Relaxed structures: I4/m Nb5Se4(100) on P21/m TaSe3(001)

1 cell of Nb5Se4(100) on 1 of TaSe3(001), with [001] along [010]; the film is strained by +2.1% and −0.3% in the plane and −1.0% along its normal. The learned potential PET-MAD placed the film on the substrate, for up to three pairs of terminations. DFT then relaxed up to 6 Å on each side of the interface, with the rest of the substrate held and the rest of the film rigid, and the same atoms of each slab alone.

The interface (15 Nb, 36 Se and 8 Ta atoms), relaxed in r2SCAN+rVV10:
59
Lattice="3.516 0 0 0 9.8762 0 0 0 50.4" pbc="T T F"
Se 2.634 9.419 7.197
Se 2.632 6.296 7.885
Se 0.876 3.511 8.137
Ta 0.876 8.168 8.593
Ta 2.637 4.397 9.872
Se 2.636 9.16 10.274
Se 0.881 2.489 10.421
Se 0.878 6.246 10.588
Se 2.637 4.483 12.626
Se 2.637 8.241 12.726
Se 0.879 1.606 13
Ta 0.879 6.348 13.324
Ta 2.637 2.583 14.709
Se 2.637 7.171 15.069
Se 0.879 4.47 15.318
Se 0.879 0.929 15.792
Se 2.637 2.912 17.515
Se 2.637 9.248 17.989
Se 0.879 6.546 18.238
Ta 0.879 1.258 18.598
Ta 2.637 7.37 19.983
Se 2.637 2.236 20.307
Se 0.879 5.476 20.581
Se 0.879 9.235 20.681
Se 2.638 7.52 22.741
Se 2.637 1.415 22.753
Se 0.88 4.53 23.291
Ta 0.88 9.415 23.394
Ta 2.639 5.561 24.926
Se 2.638 0.477 25.122
Se 0.881 7.413 25.356
Se 0.881 4.413 26.526
Se 2.64 8.718 27.717
Nb 0.882 6.731 27.893
Nb 0.883 9.786 29.406
Se 2.641 5.312 29.46
Nb 2.641 7.869 30.242
Se 2.641 1.233 30.78
Nb 0.883 6.098 31.486
Nb 0.883 9.327 32.056
Se 0.884 3.703 32.407
Se 2.641 7.513 32.98
Nb 2.642 1.915 33.285
Nb 2.642 5.05 33.93
Se 0.882 0.371 34.614
Nb 0.884 3.134 35.175
Se 0.883 5.897 35.738
Nb 2.644 1.217 36.423
Nb 2.643 4.384 37.105
Se 2.638 8.585 37.225
Se 0.885 2.584 37.945
Nb 0.883 6.751 38.161
Nb 0.881 0.101 38.762
Se 2.639 5.355 39.634
Nb 2.641 8.075 39.917
Se 2.639 0.791 40.694
Nb 0.883 6.451 41.41
Nb 0.881 8.933 41.901
Se 2.642 7.366 43.26

The slab of P21/m TaSe3(001) alone (24 Se and 8 Ta atoms), relaxed in r2SCAN+rVV10:
32
Lattice="3.516 0 0 0 9.8762 0 0 0 32" pbc="T T F"
Se 2.634 9.419 6.539
Se 2.632 6.296 7.228
Se 0.876 3.511 7.479
Ta 0.876 8.168 7.936
Ta 2.637 4.397 9.214
Se 2.636 9.16 9.616
Se 0.881 2.489 9.764
Se 0.878 6.246 9.931
Se 2.637 4.483 11.968
Se 2.637 8.241 12.068
Se 0.879 1.606 12.342
Ta 0.879 6.348 12.667
Ta 2.637 2.583 14.052
Se 2.637 7.171 14.411
Se 0.879 4.47 14.66
Se 0.879 0.929 15.134
Se 2.637 2.912 16.858
Se 2.637 9.248 17.332
Se 0.879 6.546 17.581
Ta 0.879 1.258 17.94
Ta 2.637 7.37 19.325
Se 2.637 2.236 19.649
Se 0.879 5.476 19.924
Se 0.879 9.235 20.023
Se 2.637 7.506 22.063
Se 2.638 1.375 22.186
Se 0.88 4.603 22.401
Ta 0.88 9.367 22.789
Ta 2.64 5.588 24.084
Se 2.637 0.291 24.537
Se 0.88 7.453 24.771
Se 0.878 4.365 25.504

The strained slab of I4/m Nb5Se4(100) alone (15 Nb and 12 Se atoms), relaxed in r2SCAN+rVV10:
27
Lattice="3.516 0 0 0 9.8762 0 0 0 30.24" pbc="T T F"
Se 2.643 8.74 7.039
Nb 0.886 7.205 8.41
Nb 0.885 9.669 8.871
Se 2.644 5.456 9.58
Nb 2.643 8.106 10.353
Se 2.643 0.992 10.624
Nb 0.885 6.204 11.53
Nb 0.885 9.466 12.1
Se 0.885 3.734 12.357
Se 2.643 7.581 13.059
Nb 2.643 1.881 13.184
Nb 2.644 5.081 13.878
Se 0.884 0.402 14.562
Nb 0.886 3.165 15.124
Se 0.885 5.928 15.687
Nb 2.646 1.248 16.372
Nb 2.645 4.415 17.054
Se 2.64 8.616 17.174
Se 0.887 2.615 17.893
Nb 0.885 6.782 18.109
Nb 0.883 0.132 18.71
Se 2.64 5.386 19.582
Nb 2.643 8.106 19.866
Se 2.641 0.822 20.643
Nb 0.884 6.482 21.358
Nb 0.883 8.964 21.849
Se 2.644 7.398 23.208
